Relaxed crystal structures

Hg2SiSe4 (I-42m), relaxed in HSE06:
{"group": "I-42m", "cell": {"a": 6.129, "c": 10.531}, "sites": [["Hg", "4d", 0, 0.5, 0.25], ["Si", "2a", 0, 0, 0], ["Se", "8i", 0.2321, 0.2321, 0.1021]]}

Hg2SiS4 (I-42m), relaxed in HSE06:
{"group": "I-42m", "cell": {"a": 5.928, "c": 9.948}, "sites": [["Hg", "4d", 0, 0.5, 0.25], ["Si", "2a", 0, 0, 0], ["S", "8i", 0.2219, 0.2219, 0.1043]]}

Hg2GeSe4 (I-42m), relaxed in HSE06:
{"group": "I-42m", "cell": {"a": 6.115, "c": 10.8}, "sites": [["Hg", "4d", 0, 0.5, 0.25], ["Ge", "2a", 0, 0, 0], ["Se", "8i", 0.2407, 0.2407, 0.1048]]}

Cd2GeS4 (I-42m), relaxed in HSE06:
{"group": "I-42m", "cell": {"a": 5.999, "c": 9.997}, "sites": [["Cd", "4d", 0, 0.5, 0.25], ["Ge", "2a", 0, 0, 0], ["S", "8i", 0.2267, 0.2267, 0.1101]]}
